Relaxed structures from a DFT study of these cases:
- an O vacancy with 2 N in place of 2 O beside it near the interface of amorphous Al2O3 on amorphous InGaZnO4
- an O vacancy near the interface of amorphous Al2O3 on amorphous InGaZnO4

They can include metastable forms and reference structures, such as a clean host or a free molecule. Learned potentials proposed many of the starting structures, and made any amorphous part.

A periodic cell (Al52Ga20In20N2O155Zn20, charge +4), relaxed in r2SCAN:
269
Lattice="11 0 0 0 11 0 0 0 25.6374" pbc="T T T"
O 7.353 9.345 0.063
N 10.554 9.148 0.448
In 2.58 3.877 0.528
Ga 8.039 3.655 0.624
O 5.741 7.227 0.706
Zn 3.462 0.456 0.756
Zn 6.39 10.795 0.758
O 1.357 7.362 0.988
In 3.586 7.478 1.041
Ga 5.68 5.36 1.077
O 5.99 3.184 1.179
O 8.969 5.245 1.166
O 3.834 5.352 1.24
O 0.138 0.754 1.443
In 8.654 8.852 1.52
O 3.113 9.621 1.475
In 10.922 5.957 1.614
Zn 1.224 9.321 1.557
O 2.934 2.128 1.661
O 9.022 2.58 1.749
Zn 10.89 2.782 1.722
O 5.291 0.289 2.211
O 1.002 4.257 2.21
Ga 5.708 2.049 2.574
O 8.501 10.577 2.583
O 9.467 7.378 2.704
Ga 10.232 0.142 2.948
O 6.324 5.51 2.88
Zn 8.311 5.663 3.111
O 4.192 7.596 3.085
O 0.284 9.587 3.359
In 4.079 9.761 3.444
Ga 2.768 1.973 3.496
O 0.888 6.567 3.604
Zn 8.796 2.694 3.702
O 7.056 1.907 3.798
O 4.514 2.643 3.883
Zn 4.955 4.638 4.044
O 2.75 0.26 4.06
Ga 1.325 4.742 4.055
Ga 10.657 7.918 4.06
O 5.975 9.318 4.176
O 9.325 4.443 4.271
Zn 2.778 7.033 4.285
O 10.093 1.273 4.372
In 5.961 7.268 4.36
In 7.307 10.85 4.35
O 1.539 2.904 4.47
O 3.148 5.129 4.579
Zn 1.459 10.131 4.989
O 7.849 6.792 5.095
O 2.829 8.757 5.107
O 6.155 4.131 5.539
Ga 5.59 2.364 5.556
O 8.729 9.96 5.571
Zn 0.064 2.995 5.829
O 10.662 8.096 5.829
O 0.839 4.926 5.94
O 6.425 0.816 5.996
In 8.296 4.849 6.042
O 4.952 6.8 6.15
In 9.748 0.522 6.458
In 2.74 4.059 6.499
O 4.013 2.305 6.607
O 9.388 2.644 6.707
In 8.652 8.155 6.705
O 0.807 10.748 6.724
Zn 0.288 6.527 6.861
In 3.796 8.301 6.965
Zn 2.627 0.922 7.19
O 1.364 2.579 7.316
O 4.074 10.384 7.335
Zn 5.639 5.426 7.428
O 9.411 6.237 7.424
O 1.725 7.691 7.661
O 7.003 8.798 7.836
In 6.336 10.811 7.773
O 7.371 4.443 7.863
Ga 0.792 9.31 7.938
O 4.013 4.497 8.064
O 8.458 0.417 8.152
In 8.091 2.547 8.494
O 6.071 1.871 8.628
Ga 4.407 2.707 8.588
O 10.097 9.018 8.636
In 0.35 3.109 9.078
Zn 8.495 5.523 9.077
O 4.178 8.333 9.077
O 3.307 1.19 9.151
O 5.943 6.138 9.303
Ga 3.851 10.222 9.255
O 1.926 9.783 9.38
O 10.955 1.133 9.583
O 9.453 3.795 9.602
Zn 2.28 7.63 9.637
In 6.295 8.162 9.708
O 5.67 10.418 9.858
In 9.358 10.939 10.023
O 1.869 3.97 10.089
Zn 1.642 0.507 10.195
Ga 10.025 7.903 10.185
O 8.351 7.082 10.255
O 4.649 3.417 10.407
Ga 4.754 5.29 10.398
O 0.544 6.949 10.439
Zn 6.112 1.335 10.571
O 8.068 1.531 10.588
O 3.261 6.429 10.816
Ga 3.017 3.002 11.254
O 9.82 9.393 11.329
O 2.215 1.441 11.727
In 9.188 2.883 11.725
In 1.389 5.417 11.677
O 3.45 9.39 11.816
Zn 7.587 6.311 11.99
Ga 4.286 7.538 12.01
O 5.959 8.509 11.97
O 5.498 5.96 12.057
O 10.938 3.878 12.162
O 5.25 1.278 12.265
O 8.134 4.556 12.409
Zn 5.075 10.368 12.377
O 2.951 4.225 12.585
O 10.187 1.188 12.763
Ga 1.004 1.339 13.081
Ga 9.879 8.941 13.125
O 8.388 7.749 13.245
Ga 2.342 9.163 13.297
O 0.63 8.271 13.433
Zn 4.447 4.916 13.454
O 3.286 7.395 13.53
Ga 6.01 2.083 13.693
O 7.871 2.248 13.793
O 0.89 5.583 13.831
Ga 6.786 8.478 13.76
Al 0.056 4.064 13.911
O 1.561 10.79 13.881
O 6.347 10.232 14.037
O 5.941 3.878 14.097
Al 7.82 4.11 14.086
O 0.999 2.65 14.346
O 9.557 9.967 14.595
Al 0.793 7.041 14.727
In 9.391 1.095 14.776
O 9.545 3.977 14.855
O 7.531 5.616 15.07
O 3.21 9.313 15.082
O 5.803 7.646 15.205
O 4.184 5.752 15.335
Al 3.773 7.59 15.304
O 5.395 1.484 15.371
O 10.319 7.288 15.635
Al 2.016 10.505 15.595
Al 6.284 10.977 15.633
O 3.12 3.438 15.807
Al 5.884 5.699 15.822
O 2.086 6.889 15.924
Al 8.758 6.524 16.006
Al 1.434 2.587 16.095
Al 2.565 5.09 16.072
Al 9.892 9.023 16.081
O 7.919 0.365 16.201
O 2.272 1.058 16.278
O 8.25 8.255 16.335
O 0.556 9.714 16.32
Al 4.662 2.81 16.371
O 0.767 4.332 16.437
O 10.581 1.962 16.461
Al 9.893 3.666 16.684
O 5.79 4.143 16.815
O 5.651 9.812 16.78
Al 6.571 8.232 16.895
O 8.149 2.924 17.177
O 9.02 5.245 17.239
O 4.098 7.756 17.25
O 6.7 6.403 17.39
Al 7.351 4.425 17.616
Al 7.97 1.276 17.701
O 2.795 10.242 17.691
Al 4.268 9.409 17.766
O 4.326 1.978 17.881
O 2.711 5.255 17.858
Al 1.046 9.68 18.014
Al 2.686 1.121 18.102
O 1.58 2.588 18.101
Al 2.727 6.974 18.074
Al 1.204 4.382 18.429
O 10.204 9.152 18.435
O 6.55 0.656 18.575
O 10.343 3.571 18.604
O 1.431 8.062 18.564
O 9.364 0.925 18.716
Al 10.943 1.869 18.679
O 6.834 8.54 18.687
O 0.891 0.261 18.811
O 0.203 5.835 18.873
Al 7.282 6.833 19.117
Al 9.555 5.138 19.238
Al 10.73 7.52 19.214
Al 5.15 1.592 19.399
O 7.586 4.765 19.371
O 9.008 6.912 19.396
O 4.681 9.431 19.549
Al 9.507 10.382 19.516
Al 6.474 10.097 19.601
O 3.372 0.969 19.872
O 3.361 6.959 19.85
O 1.988 4.262 20.204
O 5.92 6.376 20.222
O 6.003 2.841 20.421
O 8.034 10.274 20.419
Al 1.086 0.188 20.644
O 0.511 1.92 20.567
Al 5.025 7.868 20.6
Al 6.19 4.644 20.72
O 2.207 9.771 20.676
O 5.615 0.373 20.797
Al 3.096 5.46 20.837
O 0.313 7.594 20.913
Al 3.865 10.543 20.864
O 10.471 10.486 20.943
Al 2.122 7.986 20.966
O 9.861 4.969 21.101
Al 1.422 3.115 21.4
O 6.355 8.707 21.454
O 4.444 4.621 21.641
Al 6.567 1.643 21.763
Al 0.314 5.954 21.825
O 3.803 8.309 21.847
O 2.096 6.364 21.974
Al 7.611 9.713 22.023
O 8.28 2.251 22.101
Al 8.826 3.991 22.107
O 7.255 4.837 22.229
O 1.086 0.156 22.548
O 2.691 2.409 22.493
O 0.752 4.219 22.604
Al 10.412 10.64 22.674
O 3.895 10.958 22.688
Al 4.139 3.365 22.889
O 9.162 9.318 22.886
O 6.951 0.106 22.954
O 5.621 2.417 23.081
Al 2.492 0.801 23.287
O 10.749 6.655 23.42
Al 4.158 7.899 23.482
Al 6.829 5.718 23.694
O 5.442 6.74 23.715
Al 9.444 7.794 23.739
Al 5.341 10.837 23.695
Al 8.739 1.97 23.826
O 9.437 3.699 23.813
O 10.048 0.761 24.097
Al 0.133 4.111 24.215
O 7.88 7.134 24.15
O 5.189 9.172 24.258
O 2.824 7.611 24.546
O 4.068 3.477 24.668
Al 1.172 7.059 24.762
Al 6.4 8.011 24.917
O 2.051 0.534 24.953
Al 5.726 2.631 24.978
N 10.654 8.481 25.043
O 7.546 2.2 25.053
O 6.698 4.707 25.148
O 5.163 0.828 25.177
O 0.985 5.303 25.218
O 0.593 2.803 25.326
Al 0.419 1.044 25.355

A periodic cell (Al52Ga20In20N2O155Zn20, charge +4), relaxed in r2SCAN:
269
Lattice="11 0 0 0 11 0 0 0 25.6374" pbc="T T T"
O 9.366 6.875 0.061
O 7.552 9.376 0.114
N 10.712 9.796 0.064
O 5.764 7.135 0.547
In 2.66 3.813 0.595
Zn 3.361 0.414 0.715
O 1.198 7.445 0.726
Zn 6.828 0.058 0.753
In 3.696 7.506 0.962
O 5.672 3.187 1.121
Ga 5.683 5.22 1.052
O 3.832 5.397 1.245
In 9.08 8.696 1.335
O 9.367 4.539 1.449
O 10.729 1.072 1.549
Zn 1.253 9.212 1.539
O 3.129 9.588 1.477
Zn 10.637 2.989 1.591
In 0.013 6.006 1.596
O 2.919 2.056 1.701
O 1.044 4.255 2.208
O 5.635 0.207 2.323
Ga 5.886 2.059 2.532
O 8.606 10.305 2.56
O 6.423 5.49 2.819
O 9.536 7.209 2.772
Ga 10.205 0.104 3.007
O 4.337 7.64 3.014
Zn 8.366 5.521 3.175
O 0.34 9.551 3.269
O 7.501 1.817 3.357
In 4.169 9.791 3.417
Ga 2.853 1.969 3.529
O 1.057 6.614 3.524
O 4.671 2.568 3.88
Zn 5.073 4.604 4.013
Ga 1.434 4.743 4.003
Ga 10.743 7.863 4.042
O 2.811 0.246 4.053
Zn 2.925 7.021 4.216
In 7.275 10.796 4.161
Zn 8.828 2.607 4.389
O 9.409 4.422 4.37
In 6.017 7.285 4.358
O 10.254 1.181 4.465
O 3.266 5.119 4.525
O 5.877 9.336 4.523
O 1.686 2.935 4.556
Zn 1.519 10.114 4.957
O 7.875 6.799 5.11
O 2.869 8.728 5.058
O 6.288 4.056 5.465
O 8.67 9.974 5.538
Ga 5.538 2.377 5.636
O 6.572 0.92 5.846
O 10.7 8.127 5.796
Zn 0.112 3.075 5.886
O 0.907 4.989 5.88
In 8.307 4.933 6.094
O 4.996 6.765 6.145
In 9.795 0.446 6.447
O 9.304 2.627 6.517
In 2.766 4.084 6.478
O 3.978 2.293 6.616
In 8.681 8.183 6.673
O 0.88 10.741 6.713
Zn 0.332 6.558 6.849
In 3.862 8.326 6.896
Zn 2.572 0.954 7.209
O 4.148 10.416 7.266
O 1.341 2.644 7.368
O 9.46 6.271 7.435
Zn 5.65 5.503 7.518
O 1.775 7.699 7.635
In 6.384 10.812 7.615
O 7.046 8.807 7.83
O 7.371 4.484 7.89
Ga 0.852 9.31 7.94
O 4.049 4.486 8.038
O 8.5 0.437 8.11
In 8.092 2.55 8.437
O 6.078 1.863 8.547
Ga 4.415 2.715 8.614
O 10.144 9.037 8.618
O 4.213 8.343 9.014
O 3.318 1.189 9.138
Zn 8.551 5.519 9.101
In 0.401 3.084 9.207
Ga 3.909 10.242 9.169
O 5.957 6.16 9.373
O 1.995 9.781 9.362
O 9.465 3.757 9.544
O 0.018 1.083 9.585
Zn 2.343 7.613 9.603
In 6.31 8.202 9.711
O 5.713 10.424 9.774
In 9.385 10.927 9.99
O 1.947 3.968 10.12
Ga 10.065 7.897 10.163
Zn 1.697 0.449 10.257
O 8.391 7.079 10.253
O 4.679 3.416 10.422
O 0.583 6.934 10.398
Zn 6.135 1.266 10.531
O 8.077 1.507 10.541
Ga 4.791 5.29 10.478
O 3.289 6.437 10.824
Ga 3.062 2.983 11.312
O 9.844 9.385 11.304
In 9.151 2.828 11.744
In 1.403 5.413 11.68
O 2.221 1.432 11.767
O 3.41 9.383 11.872
Zn 7.601 6.306 11.995
Ga 4.274 7.552 12.038
O 5.93 8.533 11.954
O 10.937 3.807 12.101
O 5.509 5.974 12.118
O 5.239 1.268 12.226
O 8.132 4.535 12.391
Zn 5.013 10.372 12.425
O 2.963 4.234 12.611
O 10.172 1.161 12.779
Ga 0.989 1.307 13.116
Ga 9.85 8.93 13.1
O 8.347 7.758 13.217
Ga 2.3 9.133 13.346
O 0.59 8.244 13.442
Zn 4.435 4.94 13.508
O 3.265 7.351 13.545
Ga 5.974 2.058 13.685
O 7.838 2.211 13.757
O 0.779 5.562 13.765
Ga 6.743 8.463 13.766
Al 0.005 4.014 13.865
O 1.52 10.762 13.935
O 6.29 10.216 14.049
O 5.924 3.85 14.076
Al 7.789 4.09 14.071
O 0.995 2.649 14.346
O 9.506 9.947 14.566
Al 0.727 6.985 14.716
In 9.339 1.073 14.794
O 9.508 3.917 14.836
O 7.496 5.601 15.045
O 3.134 9.256 15.123
O 5.761 7.628 15.209
Al 3.716 7.54 15.332
O 5.352 1.462 15.364
O 4.16 5.715 15.384
O 10.254 7.246 15.62
Al 1.955 10.457 15.67
Al 6.229 10.95 15.652
O 3.079 3.402 15.848
Al 5.867 5.674 15.843
O 2.028 6.811 15.888
Al 8.697 6.487 16.037
Al 9.836 8.989 16.031
Al 1.381 2.55 16.115
Al 2.524 5.048 16.123
O 7.868 0.312 16.222
O 2.221 1.028 16.312
O 8.21 8.239 16.341
O 10.535 1.919 16.433
Al 4.619 2.765 16.4
O 0.461 9.688 16.373
O 0.718 4.286 16.474
Al 9.854 3.611 16.697
O 5.769 4.098 16.814
O 5.577 9.778 16.779
Al 6.532 8.221 16.906
O 8.11 2.829 17.205
O 8.96 5.171 17.221
O 4.029 7.71 17.283
O 6.675 6.386 17.372
Al 7.328 4.334 17.624
O 2.71 10.188 17.691
Al 7.93 1.183 17.755
Al 4.201 9.375 17.781
O 4.288 1.916 17.9
O 2.649 5.216 17.905
Al 2.626 1.07 18.147
Al 2.689 6.926 18.148
Al 0.958 9.626 18.078
O 1.519 2.541 18.15
Al 1.131 4.335 18.467
O 6.503 0.555 18.63
O 10.274 3.51 18.642
O 1.369 7.989 18.561
O 10.171 9.102 18.56
O 6.785 8.497 18.695
O 9.326 0.857 18.78
Al 10.896 1.819 18.779
O 0.84 0.211 18.884
O 0.117 5.766 18.907
Al 7.224 6.785 19.114
Al 10.673 7.455 19.248
Al 9.484 5.068 19.329
Al 5.102 1.489 19.418
O 7.525 4.716 19.362
O 8.944 6.849 19.421
O 4.606 9.384 19.554
Al 9.478 10.327 19.634
Al 6.419 9.997 19.699
O 3.366 0.889 19.894
O 3.284 6.895 19.924
O 5.844 6.318 20.195
O 1.881 4.239 20.263
O 6.002 2.764 20.39
O 7.985 10.237 20.493
O 0.442 1.86 20.612
Al 4.936 7.803 20.582
Al 0.979 0.118 20.746
Al 6.13 4.578 20.686
O 2.113 9.716 20.689
O 5.578 0.311 20.894
Al 3.036 5.385 20.911
O 0.301 7.487 20.934
Al 3.784 10.449 20.931
Al 2.068 7.943 21.029
O 10.416 10.358 21.083
O 9.746 4.941 21.199
Al 1.36 3.045 21.442
O 6.276 8.684 21.373
O 4.383 4.438 21.553
Al 6.515 1.654 21.731
O 3.749 8.367 21.834
Al 0.254 5.907 21.886
O 2.081 6.302 22.1
Al 7.601 9.534 22.05
O 7.136 4.761 22.209
O 8.176 2.263 22.344
Al 8.742 3.997 22.314
O 1.056 0.123 22.595
O 2.63 2.373 22.55
O 0.625 4.136 22.612
O 3.815 10.9 22.765
Al 4.119 3.286 22.904
O 9.067 9.089 22.897
Al 10.471 10.332 22.873
O 7.012 0.005 23.06
O 5.567 2.261 23.127
Al 2.413 0.774 23.384
O 5.042 6.377 23.384
Al 4.176 7.833 23.427
Al 6.594 5.776 23.536
O 10.895 6.755 23.505
Al 5.282 10.768 23.727
Al 8.23 1.218 23.826
O 7.638 7.192 23.887
O 9.864 0.649 24.046
O 9.375 4.313 24.01
Al 9.441 7.692 24.006
O 5.309 9.043 24.159
Al 0.144 4.016 24.252
Al 1.349 6.817 24.619
O 2.874 7.668 24.558
N 10.635 9.213 24.604
O 4.071 3.417 24.675
O 1.897 0.56 25.04
Al 6.565 8.139 25.02
Al 5.628 2.416 25.076
O 6.83 4.876 25.116
O 4.989 0.669 25.23
O 1.2 5.122 25.169
O 7.351 1.684 25.251
O 0.316 2.673 25.316
Al 0.156 0.868 25.424
Ga 8.605 5.111 25.52

A periodic cell (Al52Ga20In20N2O155Zn20, charge +3, net moment 1 μB), relaxed in r2SCAN:
269
Lattice="11 0 0 0 11 0 0 0 25.6374" pbc="T T T"
Ga 8.305 3.808 0.226
N 10.784 9.242 0.186
O 7.391 9.379 0.191
In 2.582 3.936 0.495
O 5.806 7.177 0.689
Zn 3.454 0.525 0.754
Zn 6.369 10.803 0.79
O 9.162 5.394 0.941
O 5.774 3.22 1.134
Ga 5.695 5.275 1.074
In 3.764 7.563 1.128
O 1.587 7.445 1.151
O 3.849 5.4 1.266
O 0.124 0.878 1.417
In 9.022 9.113 1.363
Zn 1.314 9.452 1.435
O 3.219 9.72 1.542
O 2.908 2.181 1.645
O 8.977 2.781 1.592
In 0.035 6.103 1.604
Zn 10.876 2.893 1.68
O 5.343 0.371 2.246
O 0.997 4.345 2.228
Ga 5.795 2.124 2.558
O 9.56 7.488 2.622
O 8.681 10.59 2.747
O 6.41 5.557 2.849
Zn 8.381 5.721 2.813
Ga 10.378 0.285 3.006
O 4.37 7.731 3.152
O 0.397 9.687 3.334
Ga 2.899 2.039 3.467
Zn 8.789 2.853 3.539
In 4.222 9.901 3.512
O 0.962 6.646 3.649
O 7.111 1.97 3.829
O 4.617 2.743 3.876
Zn 5.004 4.761 4.029
Ga 10.712 8 4.014
Ga 1.344 4.806 4.062
O 2.872 0.368 4.173
O 10.192 1.596 4.235
O 9.271 4.597 4.166
Zn 2.858 7.13 4.264
In 6.12 7.434 4.352
O 6.091 9.522 4.396
O 1.724 2.987 4.461
In 7.57 10.969 4.548
O 3.192 5.234 4.573
Zn 1.532 10.154 4.945
O 7.984 7.044 5.11
O 2.952 8.832 5.132
Ga 5.764 2.447 5.516
O 6.22 4.255 5.518
Zn 0.148 2.634 5.647
O 10.789 8.152 5.793
O 0.82 4.852 5.925
In 8.309 5.087 5.928
O 8.969 10.204 5.878
O 5.119 6.833 6.121
O 6.739 1.043 6.176
In 2.783 4.015 6.379
O 4.173 2.318 6.557
Zn 0.364 6.508 6.747
In 8.782 8.275 6.749
O 1.02 10.704 6.745
In 3.975 8.317 6.937
Zn 2.812 0.87 7.045
O 9.766 2.462 7.109
O 1.527 2.461 7.165
In 9.983 0.338 7.295
O 4.257 10.405 7.345
Zn 5.68 5.393 7.384
O 9.486 6.309 7.383
O 1.895 7.585 7.589
O 7.498 4.475 7.768
O 7.048 8.845 7.843
Ga 0.973 9.177 7.81
In 6.419 10.877 7.863
O 4.009 4.511 8.005
In 8.079 2.603 8.541
Ga 4.398 2.72 8.514
O 10.236 9.01 8.459
O 8.377 0.394 8.644
O 6.071 1.945 8.695
In 0.269 3.065 8.719
Zn 8.566 5.601 9.005
O 3.323 1.196 9.106
O 4.27 8.341 9.065
O 10.897 1.025 9.347
O 5.999 6.094 9.295
O 2.014 9.751 9.316
Ga 3.912 10.24 9.252
O 9.532 3.913 9.604
Zn 2.353 7.667 9.587
In 6.349 8.155 9.682
Zn 1.621 0.524 10.003
O 1.653 3.851 10.026
O 5.653 10.475 9.984
Ga 10.05 8.048 10.081
O 8.395 7.157 10.213
O 4.559 3.414 10.372
Ga 4.763 5.277 10.363
O 0.563 7.067 10.373
In 9.343 0.325 10.617
Zn 6.036 1.542 10.629
O 7.974 1.916 10.748
O 3.251 6.412 10.751
Ga 2.904 2.97 11.151
O 9.848 9.44 11.35
In 1.381 5.441 11.468
O 2.116 1.391 11.63
In 9.281 3.272 11.658
O 3.437 9.333 11.81
O 5.428 5.926 12.044
Zn 7.524 6.386 11.952
Ga 4.268 7.509 12.007
O 5.967 8.448 11.964
Zn 5.114 10.348 12.225
O 5.184 1.277 12.302
O 10.84 4.398 12.382
O 7.991 4.635 12.437
O 10.15 1.292 12.476
O 2.838 4.219 12.473
Ga 0.961 1.268 13.025
Ga 9.876 8.825 13.112
O 8.345 7.734 13.243
Ga 2.319 9.1 13.279
Zn 4.326 4.873 13.423
O 0.603 8.106 13.439
O 3.255 7.362 13.529
Ga 5.943 2.067 13.735
Ga 6.742 8.466 13.784
O 1.417 10.698 13.845
O 7.806 2.251 13.873
O 6.321 10.224 14.022
O 5.846 3.869 14.088
Al 0.096 4.138 14.099
Al 7.747 4.109 14.099
O 0.878 2.567 14.289
O 1.258 5.415 14.387
O 9.537 9.949 14.525
In 9.282 1.062 14.753
O 9.485 4.022 14.864
Al 0.795 7.025 14.858
O 3.152 9.304 15.049
O 7.433 5.587 15.087
O 5.726 7.621 15.189
O 4.08 5.723 15.312
Al 3.745 7.584 15.319
O 5.319 1.451 15.396
O 10.233 7.234 15.626
Al 1.911 10.431 15.587
Al 6.209 10.938 15.636
O 2.991 3.376 15.786
Al 5.778 5.634 15.817
Al 2.393 5.063 15.922
Al 8.669 6.459 16.037
Al 9.787 8.99 16.04
Al 1.316 2.488 16.092
O 2.067 7.035 16.081
O 7.857 0.275 16.211
O 2.176 0.978 16.268
O 10.451 1.866 16.345
O 8.161 8.217 16.306
O 0.458 9.637 16.333
Al 4.531 2.764 16.388
O 0.601 4.177 16.486
Al 9.789 3.564 16.7
O 5.682 4.09 16.814
O 5.567 9.775 16.77
Al 6.472 8.183 16.904
O 8.045 2.836 17.18
O 8.925 5.16 17.25
O 4.117 7.71 17.28
O 6.63 6.353 17.374
Al 7.25 4.345 17.614
Al 7.91 1.182 17.724
O 2.707 10.155 17.681
O 2.582 5.195 17.758
Al 4.21 9.369 17.795
O 4.233 1.904 17.891
Al 2.65 6.92 17.994
Al 0.958 9.59 18.041
Al 2.599 1.029 18.119
O 1.475 2.479 18.113
Al 1.129 4.307 18.399
O 10.144 9.075 18.49
O 6.487 0.569 18.603
O 10.237 3.458 18.607
O 1.369 7.987 18.63
O 9.318 0.849 18.737
O 6.775 8.486 18.685
Al 10.886 1.8 18.825
O 0.821 0.165 18.863
O 0.112 5.748 18.862
Al 7.208 6.77 19.109
Al 9.462 5.038 19.224
Al 10.649 7.432 19.245
Al 5.083 1.508 19.408
O 7.482 4.703 19.352
O 8.93 6.826 19.394
O 4.612 9.373 19.563
Al 9.476 10.315 19.572
Al 6.422 9.999 19.681
O 3.294 6.87 19.838
O 3.317 0.87 19.879
O 1.922 4.179 20.189
O 5.868 6.33 20.231
O 5.947 2.78 20.407
O 7.999 10.22 20.453
O 0.469 1.824 20.615
Al 4.945 7.797 20.59
Al 1.032 0.083 20.707
Al 6.133 4.593 20.723
O 2.152 9.679 20.708
O 5.56 0.318 20.831
Al 3.018 5.388 20.837
Al 3.811 10.458 20.9
O 9.788 4.805 21.025
O 0.204 7.502 20.957
Al 2.041 7.888 20.966
O 10.416 10.41 21.021
Al 1.373 3.043 21.422
O 6.29 8.713 21.398
O 4.389 4.555 21.61
Al 6.545 1.607 21.734
Al 0.195 5.816 21.788
O 3.75 8.226 21.853
O 1.987 6.272 21.972
O 8.237 2.25 22.096
Al 7.601 9.63 22.061
Al 8.778 3.977 22.173
O 7.204 4.816 22.23
O 2.672 2.343 22.467
O 1.074 0.049 22.598
O 0.645 4.101 22.595
O 3.866 10.874 22.727
Al 10.405 10.494 22.778
Al 4.112 3.309 22.869
O 9.125 9.193 22.935
O 7.008 0.103 22.954
O 5.561 2.307 23.07
Al 2.47 0.758 23.3
O 10.318 6.13 23.334
Al 4.255 7.945 23.479
Al 6.819 5.748 23.682
O 5.411 6.691 23.676
Al 5.366 10.878 23.681
Al 8.621 1.828 23.8
Al 9.503 7.623 23.764
O 9.298 3.662 23.952
O 10.017 0.746 24.086
Al 0.009 4.384 24.196
O 7.855 7.155 24.176
O 5.36 9.183 24.199
O 4.061 3.497 24.63
O 2.997 7.773 24.644
N 10.854 8.245 24.89
O 2.029 0.657 24.97
O 7.471 2.149 25.048
Al 5.683 2.605 25.009
Al 1.423 7.191 25.002
Al 6.505 8.051 24.993
O 6.767 4.713 25.13
O 5.126 0.803 25.189
O 1.102 5.443 25.182
Al 0.381 1.17 25.325
O 0.525 2.965 25.297
